Relaxed structures: amorphous SiO2/HfO2 with an oxide layer of 50% Li and 50% Te

Each slab has the added oxide between SiO2 below and HfO2 above. Learned potentials melted, quenched and relaxed it. DFT then relaxed only its middle, for up to 12 steps.

A slab (Hf24Li4O106Si24Te4), relaxed in r2SCAN:
162
Lattice="10.5 0 0 0 10.5 0 0 0 29" pbc="T T F"
O 5.556 5.339 5.407
O 2.915 6.08 5.434
O 3.831 10.454 5.447
O 4.749 7.971 5.528
O 6.627 9.704 5.551
O 1.243 9.675 5.682
Si 4.431 6.442 5.913
O 9.223 9.119 5.95
O 7.293 3.114 5.96
Si 5.069 9.499 5.987
O 1.045 4.351 6.068
O 0.517 7.113 6.066
Si 2.395 0.167 6.245
O 1.891 1.73 6.3
Si 1.555 5.878 6.324
O 9.864 2.401 6.371
Si 6.113 4.17 6.406
Si 0.204 8.68 6.458
Si 7.862 9.688 6.628
Si 0.844 2.901 6.804
Si 8.362 2.306 6.937
O 4.822 3.277 6.878
O 8.015 0.734 7.116
O 4.457 6.346 7.527
O 5.171 9.845 7.586
O 6.718 4.893 7.745
O 2.683 10.059 7.732
O 7.599 8.615 7.843
O 1.917 5.953 7.905
Li 7.89 6.516 7.867
O 0.293 8.938 8.065
O 8.348 3.036 8.408
O 0.941 3.118 8.418
Si 4.509 2.993 8.458
Si 3.371 5.82 8.59
O 9.52 6.605 8.565
Si 4.021 10.445 8.567
O 3.85 1.557 8.657
Si 7.117 3.914 8.988
O 3.652 4.265 9.007
Si 10.245 7.843 9.196
O 5.893 2.924 9.283
Si 7.577 8.557 9.491
O 6.866 7.1 9.67
O 3.6 6.851 9.789
Si 0.803 3.269 10.05
O 9.087 8.747 10.037
O 4.082 9.949 10.075
O 7.467 4.709 10.332
O 0.917 7.497 10.296
O 6.625 9.573 10.285
O 1.211 4.816 10.385
O 9.82 2.82 10.62
O 1.833 2.333 10.922
Si 6.883 6.087 10.95
Si 5.249 9.637 11.147
Si 1.156 6.19 11.233
Si 4.062 6.827 11.328
O 5.347 5.823 11.451
O 4.682 8.256 11.819
Si 9.29 2.277 12.095
O 2.642 6.404 12.054
O 7.794 6.755 12.065
O 8.038 1.187 12.22
O 10.366 6.026 12.187
O 5.512 0.25 12.259
Li 9.541 10.009 12.381
Si 1.55 2.066 12.53
O 0.057 1.301 12.567
O 9.02 3.513 13.043
Si 9.169 6.936 12.958
Si 6.611 1.135 13.123
O 2.647 1.052 13.16
O 6.038 2.656 13.162
O 9.66 8.411 13.195
O 1.399 3.455 13.31
Te 6.533 4.245 14.165
Hf 10.396 4.58 14.218
O 4.759 4.827 14.259
O 8.977 6.068 14.291
Te 2.949 9.988 14.262
O 1.181 6.149 14.514
O 6.723 0.431 14.554
Li 0.442 8.029 14.662
Hf 3.038 5.693 14.927
O 1.287 9.805 14.998
O 3.9 0.295 15.664
O 6.881 3.27 15.714
O 9.775 3.648 15.76
O 3.428 7.376 15.825
O 2.557 4.292 16.123
Te 10.17 0.899 16.376
O 7.266 5.692 16.402
O 6.87 8.562 16.357
Hf 5.911 10.271 16.356
Hf 8.287 3.931 17.139
Te 8.108 7.236 17.072
O 1.272 1.421 17.212
O 9.961 9.798 17.331
O 9.273 2.043 17.681
O 9.443 5.5 17.742
O 4.562 5.655 17.665
O 4.546 9.362 17.679
O 6.439 0.989 17.761
Hf 3.473 7.529 17.848
O 3.929 2.265 17.855
Hf 3.111 4.189 17.991
Hf 3.071 0.35 18.155
O 2.042 8.953 18.186
O 2.038 6.115 18.363
O 6.831 3.848 18.678
O 7.169 7.063 18.711
O 1.502 3.709 19.034
Hf 5.546 2.198 19.123
Hf 0.285 5.538 19.214
Hf 5.798 5.651 19.238
Hf 0.327 9.351 19.231
Hf 0.229 2.119 19.272
O 1.655 0.55 19.542
Li 5.46 9.123 19.485
O 10.094 7.472 19.605
O 4.428 0.521 19.693
O 4.452 3.986 19.705
O 4.504 7.316 19.65
O 9.626 0.402 19.768
O 9.629 3.835 19.752
O 0.388 2.166 21.352
O 5.638 2.166 21.35
O 0.389 5.666 21.354
O 5.639 5.667 21.352
O 0.392 9.161 21.357
O 5.64 9.164 21.353
O 3.112 2.174 21.546
O 8.361 2.165 21.544
O 3.11 5.676 21.548
O 8.362 5.669 21.548
O 3.112 9.171 21.547
O 8.363 9.165 21.547
Hf 4.227 0.422 21.834
Hf 9.477 0.416 21.835
Hf 4.226 3.924 21.834
Hf 9.477 3.917 21.835
Hf 4.229 7.423 21.836
Hf 9.481 7.417 21.839
Hf 1.641 2.172 22.936
Hf 6.889 2.165 22.935
Hf 1.641 5.672 22.94
Hf 6.892 5.666 22.937
Hf 1.644 9.17 22.941
Hf 6.892 9.165 22.937
O 0.346 0.422 23.309
O 5.594 0.42 23.309
O 0.345 3.922 23.31
O 5.595 3.92 23.308
O 0.35 7.417 23.315
O 5.6 7.418 23.31
O 2.787 0.423 23.359
O 8.037 0.416 23.359
O 2.788 3.924 23.36
O 8.037 3.914 23.358
O 2.793 7.424 23.367
O 8.041 7.418 23.365

A slab (Hf24Li4O106Si24Te4), relaxed in r2SCAN:
162
Lattice="10.5 0 0 0 10.5 0 0 0 29" pbc="T T F"
O 7.792 6.409 5.452
O 9.318 0.576 5.565
O 4.4 3.028 5.642
O 6.5 4.325 5.605
O 5.131 6.697 5.56
O 0.735 9.336 5.589
O 9.634 3.344 5.736
O 1.735 3.892 5.827
O 2.828 7.731 5.849
O 7.236 1.981 5.891
O 10.344 5.91 5.943
Si 6.416 5.857 6.026
Si 8.843 1.992 6.226
Si 5.953 2.95 6.207
O 9.013 8.357 6.205
Si 0.259 4.372 6.346
Si 9.833 9.723 6.302
Si 9.035 6.769 6.407
Si 2.049 9.017 6.447
Si 3.193 3.701 6.555
O 2.794 10.474 6.554
Si 3.943 6.858 6.662
O 3.531 5.275 7.036
O 3.059 2.506 7.677
O 6.294 5.914 7.656
O 9.304 1.963 7.795
O 5.747 2.725 7.796
Si 2.815 0.906 7.907
O 4.352 7.884 7.899
O 1.593 8.544 7.929
O 9.842 10.011 7.902
O 0.318 4.396 7.974
O 8.743 6.346 7.98
Si 10.226 0.905 8.629
O 1.346 0.961 8.598
O 3.918 0.04 8.792
Si 7.461 5.685 8.758
O 7.516 4.09 9.075
Si 6.173 3.195 9.245
Si 4.27 8.934 9.161
Si 0.707 4.951 9.436
O 0.921 6.556 9.402
Si 1.486 8.054 9.459
O 5.114 4.164 10.003
O 5.689 8.835 9.973
O 9.604 1.026 10.104
O 6.311 1.837 10.091
O 2.098 4.42 10.105
O 7.14 6.571 10.063
O 3.028 8.279 10.075
O 10.028 4.439 10.433
O 0.519 8.916 10.399
Si 6.946 8.058 10.706
O 8.392 8.785 10.659
Si 9.82 8.83 11.509
Si 9.068 1.004 11.631
Si 5.084 4.294 11.623
Si 6.254 1.729 11.711
Si 2.218 4.436 11.745
O 7.499 0.769 12.022
Si 10.054 3.853 11.972
O 5.167 5.827 12.037
O 3.642 3.77 12.14
Li 3.091 7.39 12.135
O 9.259 2.483 12.211
O 6.219 3.293 12.223
O 4.897 1.051 12.277
O 1.099 3.411 12.304
O 6.649 7.859 12.295
O 9.842 10.263 12.308
O 1.941 5.887 12.387
O 10.009 7.643 12.534
O 9.564 4.996 12.942
Li 8.38 6.687 13.099
Si 5.61 6.92 13.175
O 4.279 7.654 13.621
O 3.277 10.085 13.662
Te 3.726 1.361 13.776
Hf 0.419 6.25 13.938
O 6.532 6.228 14.274
O 7.604 3.59 14.842
O 9.209 6.613 14.934
O 1.73 7.469 15.009
O 5.035 1.43 15.108
Hf 3.385 8.739 15.228
O 0.928 5.003 15.41
O 7.807 0.249 15.636
Hf 7.726 5.625 15.732
Te 8.577 2.499 15.953
O 5.155 9.244 15.979
O 3.687 5.583 16.109
O 2.228 10.183 16.085
Hf 5.908 0.375 16.632
Te 8.69 9.298 16.598
Hf 1.861 6.178 16.662
O 8.934 4.107 17.035
O 7.565 7.186 17.021
O 6.399 4.654 17.117
O 3.042 8.078 17.286
O 7.324 2.124 17.393
O 3.455 2.981 17.534
O 0.362 7.636 17.571
O 10.016 10.299 17.567
Hf 4.428 4.715 17.672
Hf 1.471 9.505 17.724
O 7.285 9.589 17.895
O 0.494 5.162 18.294
O 5.009 0.668 18.393
Te 0.296 3.32 18.392
O 2.899 5.755 18.578
Hf 7.326 3.93 18.699
O 5.404 6.261 18.839
O 1.975 0.561 18.904
Hf 7.026 7.494 18.923
Hf 3.543 1.799 19.051
Hf 3.719 7.476 19.123
O 8.334 5.775 19.155
Hf 10.15 6.81 19.224
O 9.195 3.204 19.501
O 5.468 3.42 19.467
Li 6.457 10.46 19.504
O 1.758 3.199 19.619
O 8.89 8.322 19.601
O 1.88 8.387 19.618
O 5.417 8.659 19.62
Li 0.318 0.567 19.923
O 0.142 1.952 21.236
O 3.639 1.953 21.236
O 7.14 1.954 21.238
O 0.142 7.204 21.228
O 3.642 7.205 21.228
O 7.143 7.204 21.23
O 0.142 4.479 21.426
O 3.639 4.479 21.423
O 7.14 4.48 21.426
O 0.141 9.731 21.426
O 3.647 9.732 21.425
O 7.145 9.733 21.422
Hf 1.89 3.362 21.718
Hf 5.389 3.364 21.715
Hf 8.89 3.364 21.717
Hf 1.894 8.616 21.709
Hf 5.395 8.616 21.709
Hf 8.892 8.615 21.712
Hf 0.142 0.699 22.82
Hf 3.644 0.699 22.819
Hf 7.144 0.7 22.819
Hf 0.143 5.951 22.813
Hf 3.641 5.952 22.811
Hf 7.142 5.952 22.813
O 1.889 1.992 23.194
O 5.387 1.996 23.192
O 8.894 1.994 23.192
O 1.892 4.802 23.243
O 5.389 4.806 23.237
O 8.891 4.804 23.241
O 1.89 7.244 23.181
O 5.392 7.247 23.183
O 8.895 7.245 23.185
O 1.895 10.05 23.239
O 5.397 10.053 23.241
O 8.89 10.051 23.244

A slab (Hf24Li4O106Si24Te4), relaxed in r2SCAN:
162
Lattice="10.5 0 0 0 10.5 0 0 0 29" pbc="T T F"
O 3.676 7.601 5.379
O 3.082 10.198 5.512
O 5.307 5.463 5.594
O 2.122 2.226 5.675
O 2.661 4.949 5.669
O 0.123 4.007 5.87
O 5.762 9.239 5.885
Si 3.829 6.07 5.976
O 0.396 0.261 6.103
O 7.866 4.524 6.127
O 7.292 7.121 6.119
Si 4.127 9.036 6.057
O 8.884 2.026 6.228
Si 1.704 3.715 6.232
O 8.358 9.813 6.182
Si 1.979 0.696 6.251
Si 6.698 5.622 6.474
Si 9.169 3.607 6.552
Si 7.172 8.71 6.551
Si 9.377 0.523 6.681
O 3.804 6.419 7.558
O 4.008 9.13 7.674
O 2.336 0.606 7.846
O 1.901 3.538 7.834
O 6.119 5.39 8.026
O 9.402 3.874 8.138
O 7.287 8.563 8.185
O 9.405 0.626 8.307
O 8.967 6.445 8.421
Si 4.685 5.792 8.749
Si 3.455 10.267 8.67
Si 9.754 5.168 9.042
O 0.86 5.498 9.095
Si 8.414 7.812 9.096
O 9.873 8.739 9.077
O 4.608 0.813 9.192
Si 1.98 4.273 9.248
O 3.573 4.745 9.492
Si 9.965 10.331 9.546
Li 1.075 7.656 9.584
O 2.764 9.33 9.838
O 5.12 6.781 9.902
O 0.816 0.569 9.982
O 1.261 3.294 10.289
O 9.181 4.664 10.514
O 8.949 0.029 10.72
O 8.032 7.836 10.666
O 6.407 0.772 10.787
O 3.056 1.653 10.839
Si 4.746 1.111 10.912
Si 1.488 1.768 10.854
O 0.418 7.298 11.232
Li 4.535 4.182 11.521
Si 4.933 7.18 11.455
Si 3.071 9.266 11.456
Si 7.789 0.755 11.55
O 3.443 7.692 11.692
O 8.323 2.29 11.807
O 5.852 8.429 11.765
O 4.236 10.292 11.813
Si 8.836 3.853 11.91
O 5.047 2.395 11.989
Si 7.41 8.45 12.082
O 0.795 1.653 12.297
O 5.438 5.909 12.325
O 1.736 9.539 12.335
O 3.153 4.09 12.716
O 7.659 4.67 12.652
O 7.735 9.953 12.65
Te 0.466 8.167 12.817
O 10.116 3.856 12.923
O 7.62 7.26 13.201
Si 6.784 5.838 13.306
Si 0.349 2.531 13.588
Te 3.633 2.531 13.559
O 1.709 7.085 13.647
Li 1.91 4.833 13.979
O 9.744 1.647 14.395
O 1.638 2.897 14.46
O 6.291 5.541 14.8
O 4.779 3.303 14.93
O 3.655 5.593 15.227
Si 5.021 4.824 15.577
O 0.921 5.334 15.593
Hf 2.392 7.066 15.606
Te 8.476 1.593 15.85
O 7.826 3.27 15.901
Te 9.728 6.052 15.943
O 3.724 8.428 15.883
O 0.284 7.783 15.973
O 9.775 1.798 17.222
O 5.245 4.693 17.192
O 9.715 4.751 17.445
O 8.89 7.057 17.505
O 5.519 2.069 17.649
O 2.243 7.213 17.633
O 2.278 2.008 17.651
O 5.826 7.287 17.658
O 2.129 9.718 17.744
O 5.827 9.788 17.732
O 9.188 9.649 17.751
Li 7.098 3.239 17.937
O 2.266 4.497 17.859
Hf 4.087 8.534 17.877
Hf 0.649 3.244 18.026
Hf 0.489 8.547 17.991
Hf 3.933 3.13 18.119
Hf 7.423 8.503 18.164
O 7.62 1.724 19.067
Hf 2.243 0.605 19.217
Hf 9.244 0.647 19.212
Hf 5.779 0.752 19.155
Hf 9.119 5.785 19.233
Hf 2.236 5.928 19.241
Hf 5.738 5.889 19.156
O 0.388 7.013 19.3
O 0.459 1.815 19.448
O 3.993 7.028 19.373
O 7.43 4.571 19.464
O 3.941 1.792 19.612
O 7.482 7.094 19.595
O 3.966 9.78 19.591
O 0.4 4.479 19.68
O 4.12 4.509 19.658
O 0.472 9.763 19.685
O 7.493 9.784 19.72
O 2.228 0.415 21.326
O 5.728 0.418 21.32
O 9.219 0.417 21.322
O 2.229 5.667 21.33
O 5.732 5.669 21.332
O 9.221 5.668 21.334
O 2.232 3.138 21.519
O 5.729 3.141 21.524
O 9.227 3.141 21.522
O 2.231 8.388 21.521
O 5.733 8.387 21.524
O 9.23 8.387 21.521
Hf 0.48 4.254 21.811
Hf 3.981 4.254 21.812
Hf 7.478 4.258 21.815
Hf 0.479 9.502 21.807
Hf 3.983 9.502 21.805
Hf 7.48 9.503 21.805
Hf 2.23 1.665 22.909
Hf 5.728 1.663 22.908
Hf 9.226 1.667 22.908
Hf 2.231 6.917 22.913
Hf 5.732 6.916 22.918
Hf 9.229 6.918 22.917
O 0.472 0.37 23.278
O 3.982 0.367 23.278
O 7.475 0.37 23.28
O 0.481 2.811 23.331
O 3.977 2.81 23.338
O 7.478 2.812 23.338
O 0.481 5.62 23.285
O 3.98 5.62 23.287
O 7.477 5.621 23.296
O 0.48 8.063 23.336
O 3.981 8.062 23.336
O 7.483 8.065 23.34

A slab (Hf24Li4O106Si24Te4), relaxed in r2SCAN:
162
Lattice="10.5 0 0 0 10.5 0 0 0 29" pbc="T T F"
O 2.317 4.683 5.454
O 4.77 3.497 5.647
O 10.159 4.002 5.616
O 4.715 6.122 5.725
O 7.372 3.883 6.006
Si 3.841 4.795 6.046
O 1.594 2.268 6.228
Si 1.159 3.825 6.242
O 6.919 7.622 6.258
O 6.469 1.469 6.48
Si 6.066 3.047 6.53
O 2.811 0.039 6.6
Si 8.874 3.632 6.568
O 8.157 9.908 6.601
Si 5.41 7.195 6.734
O 4.389 8.449 6.803
O 8.982 2.022 6.861
O 9.612 7.793 7.015
Si 8.081 8.376 7.142
Si 7.846 0.887 7.157
Si 2.26 1.358 7.377
Si 3.17 9.232 7.493
O 3.602 4.779 7.645
O 1.856 8.238 7.66
O 1.033 4.197 7.829
O 8.996 4.578 7.891
O 5.712 3.369 8.102
Si 0.318 7.854 8.136
O 3.384 2.216 8.189
O 5.585 6.609 8.25
O 1.217 0.791 8.479
Si 4.162 3.597 8.588
O 7.768 0.681 8.743
Si 10.361 4.846 8.743
O 7.567 8.204 8.701
O 0.245 6.421 8.909
O 3.718 9.927 8.87
O 10.392 9.069 9.112
Si 6.418 7.351 9.408
Si 0.672 10.354 9.706
O 5.42 8.387 10.046
Si 7.015 1.188 10.142
O 4.298 4.027 10.125
O 5.568 0.523 10.158
O 10.363 4.17 10.189
Si 4.625 9.746 10.194
O 6.623 2.735 10.534
O 10.304 0.833 10.626
O 6.951 6.435 10.618
O 1.649 9.568 10.743
Si 5.366 3.479 11.246
O 7.898 0.726 11.416
Si 0.21 3.832 11.739
O 4.072 9.578 11.698
Si 9.385 1.125 11.925
O 1.745 3.241 11.874
Si 6.324 6.237 12.127
O 4.384 2.582 12.197
O 9.63 2.706 12.218
O 5.962 4.66 12.175
Si 1.265 8.868 12.178
O 4.96 7.076 12.345
Li 9.424 6.659 12.446
O 2.413 7.688 12.45
O 10.337 8.253 12.418
O 0.013 5.111 12.695
Si 3.937 8.273 12.656
Si 3.01 3.113 12.91
O 7.43 6.727 13.197
O 1.738 10.083 13.221
O 9.681 0.338 13.292
Li 1.748 5.882 13.388
O 3.279 4.528 13.7
Li 9.356 9.085 13.8
O 4.054 8.842 14.146
O 2.634 2.198 14.209
Te 0.874 0.448 14.632
O 7.421 4.385 15.026
Te 9.79 4.402 14.957
O 9.287 6.218 15.116
O 1.104 4.936 15.194
Hf 7.437 7.144 15.247
O 7.757 1.488 15.346
O 7.754 9.168 15.267
O 0.158 9.3 15.365
O 5.455 7.109 15.492
Hf 2.752 3.828 15.603
Te 6.488 2.932 15.695
Te 4.501 8.691 16.001
O 2.346 10.419 15.98
Si 7.782 0.042 16.196
O 2.851 7.821 16.53
O 1.469 2.695 16.676
O 9.623 4.156 16.93
O 4.109 2.712 16.957
O 6.471 0.119 17.132
O 9.077 0.151 17.145
Li 9.418 6.115 17.071
O 7.656 6.887 17.241
Hf 1.077 8.929 17.175
O 2.871 4.951 17.315
O 0.519 7.01 17.424
O 6.837 3.369 17.498
Hf 2.741 1.177 17.552
O 4.936 7.859 17.997
O 1.1 0.21 18.26
Hf 1.046 3.917 18.33
Hf 3.268 6.702 18.349
O 4.051 10.404 18.27
Hf 8.514 3.625 18.782
Hf 6.524 6.975 18.844
O 10.27 2.455 18.925
Hf 4.4 3.54 18.884
Hf 5.837 0.15 19.012
Hf 9.679 0.433 19.002
O 4.902 5.528 18.988
O 9.978 8.873 18.987
O 2.522 2.578 19.143
O 10.023 5.137 19.105
O 2.053 8.182 19.166
O 7.909 1.639 19.398
Hf 0.184 7.052 19.397
O 5.343 1.998 19.492
O 7.495 5.265 19.488
O 1.998 5.48 19.506
O 7.009 8.892 19.486
O 3.74 0.107 21.059
O 8.992 0.1 21.067
O 3.739 3.609 21.063
O 8.989 3.606 21.066
O 3.734 7.116 21.061
O 8.986 7.105 21.065
O 1.215 0.108 21.254
O 6.466 0.107 21.259
O 1.213 3.609 21.255
O 6.466 3.607 21.26
O 1.21 7.11 21.254
O 6.461 7.107 21.257
Hf 2.331 1.858 21.544
Hf 2.327 5.361 21.545
Hf 2.33 8.859 21.543
Hf 7.581 1.856 21.552
Hf 7.578 5.359 21.551
Hf 7.579 8.857 21.55
Hf 4.994 0.106 22.644
Hf 10.249 0.104 22.646
Hf 4.994 3.606 22.647
Hf 10.246 3.606 22.648
Hf 4.991 7.109 22.645
Hf 10.244 7.107 22.647
O 3.702 1.86 23.016
O 8.955 1.859 23.022
O 3.699 5.363 23.016
O 8.952 5.359 23.021
O 3.701 8.863 23.017
O 8.952 8.856 23.023
O 0.895 1.856 23.067
O 6.142 1.856 23.073
O 0.892 5.358 23.07
O 6.139 5.358 23.073
O 0.894 8.857 23.07
O 6.142 8.855 23.072

A slab (Hf24Li4O106Si24Te4), relaxed in r2SCAN:
162
Lattice="10.5 0 0 0 10.5 0 0 0 29" pbc="T T F"
O 1.498 8.148 5.278
O 4.139 8.991 5.407
O 9.318 9.075 5.38
O 6.758 9.815 5.647
O 3.448 6.298 5.698
Si 2.994 7.885 5.881
Si 0.307 8.926 6.069
O 0.81 10.486 6.172
Si 5.265 9.789 6.334
Si 8.231 9.89 6.306
O 5.073 0.924 6.508
O 8.931 0.849 6.697
O 4.364 3.748 6.738
O 0.397 2.699 6.95
Si 3.603 5.219 6.958
Si 0.012 1.104 7.061
Si 4.455 2.186 7.345
O 2.082 4.79 7.389
O 2.952 1.601 7.544
O 2.825 8.132 7.489
O 10.45 8.149 7.487
O 5.263 8.869 7.711
O 8.076 9.159 7.739
Si 1.056 3.74 8.059
O 4.382 6.175 8.066
O 8.307 6.559 8.158
Si 4.171 7.804 8.347
Si 9.045 8.014 8.317
O 0.596 0.721 8.559
O 5.297 2.321 8.744
Si 2.056 1.378 8.877
O 6.665 4.502 8.859
O 10.365 4.466 8.865
O 1.766 2.93 9.277
Si 7.522 5.78 9.333
Si 6.064 3.293 9.753
O 3.801 8.032 9.877
O 9.139 8.329 9.939
O 2.918 0.7 10.032
O 6.467 6.804 10.047
Si 10.083 4.602 10.444
O 8.645 5.396 10.47
O 7.189 2.524 10.601
O 4.912 3.889 10.697
O 0.846 5.388 11.071
Li 6.428 0.865 11.171
O 9.75 3.274 11.351
Si 3.607 8.145 11.479
Si 8.775 8.582 11.498
Si 3.281 0.593 11.625
Si 6.29 6.986 11.653
O 7.88 9.944 11.839
O 2.988 9.524 11.936
O 4.772 0.975 12.048
O 5.151 8.07 12.022
O 2.604 7.039 12.081
Si 4.763 4.346 12.229
O 7.779 7.44 12.152
Si 1.918 5.585 12.28
O 10.147 8.701 12.344
O 3.185 4.6 12.358
O 5.772 5.639 12.359
O 2.177 1.398 12.504
Te 8.136 3.382 12.45
O 7.469 1.649 13.01
O 5.262 3.338 13.342
Si 7.741 0.072 13.383
O 1.119 5.299 13.647
Si 10.372 9.221 13.891
O 9.209 3.233 13.974
Si 1.955 1.041 14.092
O 1.169 10.106 14.16
O 9.06 10.155 14.192
O 6.41 10.354 14.245
Hf 5.242 1.571 14.275
O 3.452 0.803 14.721
O 1.157 2.241 14.77
O 10.404 7.895 14.8
Hf 0.324 4.051 14.925
Te 6.416 7.544 15.104
O 6.191 5.756 15.329
O 9.361 5.446 15.422
Si 9.606 6.966 15.858
O 5.588 2.5 15.974
Te 3.174 5.654 16.035
Li 7.529 4.815 16.102
O 8.154 7.746 16.085
Li 3.753 9.788 16.202
O 1.71 4.515 16.336
O 2.236 7.204 16.338
O 5.08 8.109 16.26
O 10.196 6.981 17.359
O 2.24 9.943 17.412
O 3.934 5.043 17.701
O 4.678 10.245 17.823
Hf 5.199 3.126 17.88
O 7.048 4.276 17.884
O 3.442 2.193 17.986
O 10.117 3.818 18.055
Hf 1.462 8.161 18.106
O 10.177 9.337 18.065
O 7.148 9.467 18.065
O 6.813 6.96 18.192
Li 1.618 3.029 18.387
Hf 8.58 8.063 18.429
Hf 5.266 8.301 18.472
Hf 8.431 2.918 18.574
O 3.404 7.604 18.63
Te 3.117 0.464 18.803
O 6.46 1.885 18.781
O 1.205 1.333 19.02
O 1.39 6.505 19.351
O 8.806 1.212 19.469
Hf 6.974 0.117 19.648
Hf 10.478 5.156 19.619
Hf 6.809 5.545 19.645
Hf 10.466 0.005 19.68
Hf 3.404 5.756 19.699
O 8.804 6.449 19.666
O 5.113 4.15 19.847
O 5.186 6.684 20.034
O 1.477 9.166 20.012
O 1.74 4.157 20.071
O 8.607 9.23 20.15
O 8.533 3.992 20.156
O 5.421 9.386 20.157
O 3.422 5.23 21.766
O 6.904 5.233 21.767
O 10.423 5.234 21.762
O 3.406 10.477 21.762
O 6.926 10.479 21.767
O 10.421 10.484 21.768
O 3.415 2.701 21.949
O 6.911 2.706 21.955
O 10.417 2.711 21.965
O 3.419 7.953 21.957
O 6.923 7.957 21.965
O 10.421 7.957 21.955
Hf 1.669 3.824 22.246
Hf 5.161 3.826 22.25
Hf 8.664 3.822 22.248
Hf 1.67 9.074 22.248
Hf 5.169 9.068 22.246
Hf 8.673 9.075 22.254
Hf 3.413 1.237 23.343
Hf 6.914 1.24 23.346
Hf 3.418 6.486 23.349
Hf 10.421 6.49 23.345
Hf 10.417 1.238 23.351
Hf 6.918 6.486 23.351
O 1.671 5.197 23.717
O 5.163 5.194 23.728
O 8.666 5.197 23.714
O 1.665 10.446 23.723
O 5.164 10.446 23.71
O 8.671 10.448 23.725
O 1.671 2.388 23.774
O 5.161 2.386 23.774
O 8.659 2.387 23.773
O 1.668 7.638 23.775
O 5.168 7.636 23.777
O 8.673 7.636 23.777

A slab (Hf24Li4O106Si24Te4), relaxed in r2SCAN:
162
Lattice="10.5 0 0 0 10.5 0 0 0 29" pbc="T T F"
O 9.98 6.447 5.285
O 8.835 9.25 5.306
O 1.002 4.284 5.632
O 8.344 1.584 5.713
Si 9.176 7.733 5.924
O 3.7 4.014 6.049
O 8.813 4.104 6.027
O 4.013 0.08 6.087
Si 10.143 5.045 6.126
O 7.734 7.048 6.116
O 5.351 8.254 6.08
Si 8.335 0.041 6.235
O 2.123 1.965 6.152
O 6.27 3.27 6.297
Si 7.845 2.907 6.548
Si 2.203 3.553 6.457
O 1.362 9.98 6.511
O 6.756 10.362 6.574
Si 2.582 0.539 6.739
O 5.545 5.747 6.667
Si 5.262 9.753 6.703
Si 6.294 7.138 6.797
Si 5.084 4.227 6.865
O 10.095 8.07 7.221
O 9.394 0.018 7.49
Si 0.196 9.522 7.576
O 10.331 5.324 7.728
O 1.98 3.914 8.045
O 7.871 2.614 8.163
O 2.798 0.661 8.339
O 6.611 7.559 8.344
O 4.989 9.603 8.29
O 4.756 4.007 8.435
Si 0.583 4.335 8.775
O 10.26 2.956 8.948
O 0.914 9.46 9.025
O 3.094 8.18 9.101
Si 3.501 9.835 9.059
Li 1.141 7.739 9.315
Si 8.781 2.607 9.474
Si 6.533 7.988 9.896
Si 4.568 4.121 10.012
O 7.128 9.47 10.048
O 8.568 1.168 10.148
O 0.927 5.194 10.106
O 3.796 5.555 10.078
Si 3.635 7.15 10.267
O 3.828 2.763 10.52
O 3.701 10.443 10.546
O 8.384 3.746 10.559
O 5.067 7.805 10.593
O 5.943 1.24 10.702
Si 7.312 0.375 10.775
O 5.883 4.29 10.946
O 7.46 7.087 10.889
Si 4.36 1.327 11.108
O 2.358 7.142 11.289
Si 1.34 5.827 11.578
Si 7.274 3.982 11.714
O 10.455 6.685 11.92
O 7.747 0.156 12.331
Si 7.365 6.807 12.489
O 4.098 1.318 12.68
O 7.219 2.722 12.723
O 1.819 4.884 12.722
O 7.682 5.236 12.658
Te 10.167 8.384 12.721
O 5.961 7.236 13.177
Si 8.01 1.441 13.323
O 8.45 7.745 13.289
O 9.587 1.781 13.406
O 1.74 1.502 13.831
Li 3.015 3.95 13.786
Si 3.353 1.272 14.13
O 4.585 4.929 14.074
Te 4.486 6.722 14.328
O 0.501 8.161 14.307
Si 0.297 1.844 14.535
O 7.3 0.987 14.707
O 3.84 0.043 15.031
O 3.869 2.519 15.035
Te 0.11 5.274 15.074
O 0.333 3.364 15.155
Te 6.898 9.684 15.369
O 10.443 0.757 15.632
Li 5.196 3.774 15.595
Li 0.227 9.317 15.839
O 5.428 6.715 15.914
O 8.58 9.495 16.098
O 9.173 5.49 16.244
O 1.572 5.61 16.186
Hf 4.478 1.259 16.736
O 6.105 10.381 16.868
O 5.606 2.792 17.218
Hf 9.207 0.622 17.408
O 7.99 2.082 17.443
O 2.992 2.279 17.727
O 0.447 9.778 17.718
O 3.491 7.584 17.876
O 7.063 7.666 17.863
O 3.472 10.318 17.874
O 0.15 1.931 17.994
Hf 5.301 6.497 18.005
O 0.038 7.085 18.016
Hf 8.611 6.236 18.11
Hf 1.962 6.19 18.191
O 6.737 5.089 18.27
Hf 1.759 0.723 18.409
O 3.864 5.087 18.372
Hf 7.014 3.113 18.822
O 9.048 4.556 18.983
O 8.742 9.904 19.04
O 1.524 4.529 19.178
Hf 3.439 3.376 19.346
Hf 0.069 8.624 19.393
Hf 3.658 8.944 19.441
Hf 10.396 3.238 19.493
Hf 7.038 8.901 19.505
O 5.399 9.934 19.595
O 5.249 2.537 19.811
O 5.287 7.386 19.845
O 1.784 7.354 19.877
O 8.767 7.415 19.881
O 1.799 9.866 19.865
O 1.811 2.106 19.963
O 8.695 2.176 19.95
O 0.017 3.347 21.545
O 3.516 3.345 21.548
O 7.02 3.35 21.55
O 0.022 8.596 21.557
O 3.531 8.599 21.555
O 7.026 8.601 21.56
O 0.022 0.822 21.739
O 3.522 0.823 21.745
O 0.022 6.075 21.743
O 3.522 6.076 21.743
O 7.022 0.826 21.752
O 7.022 6.077 21.75
Hf 1.771 1.941 22.029
Hf 5.271 1.941 22.036
Hf 8.773 1.942 22.033
Hf 1.773 7.192 22.038
Hf 5.273 7.193 22.042
Hf 8.773 7.195 22.043
Hf 0.02 4.605 23.128
Hf 3.518 4.606 23.129
Hf 7.02 4.606 23.134
Hf 0.024 9.859 23.135
Hf 3.523 9.857 23.137
Hf 7.024 9.859 23.141
O 1.769 3.316 23.498
O 5.269 3.316 23.503
O 8.771 3.317 23.502
O 1.775 8.567 23.507
O 5.274 8.569 23.512
O 8.774 8.568 23.515
O 1.77 0.509 23.561
O 5.27 0.509 23.566
O 8.777 0.51 23.562
O 1.771 5.755 23.559
O 5.268 5.755 23.565
O 8.773 5.756 23.563
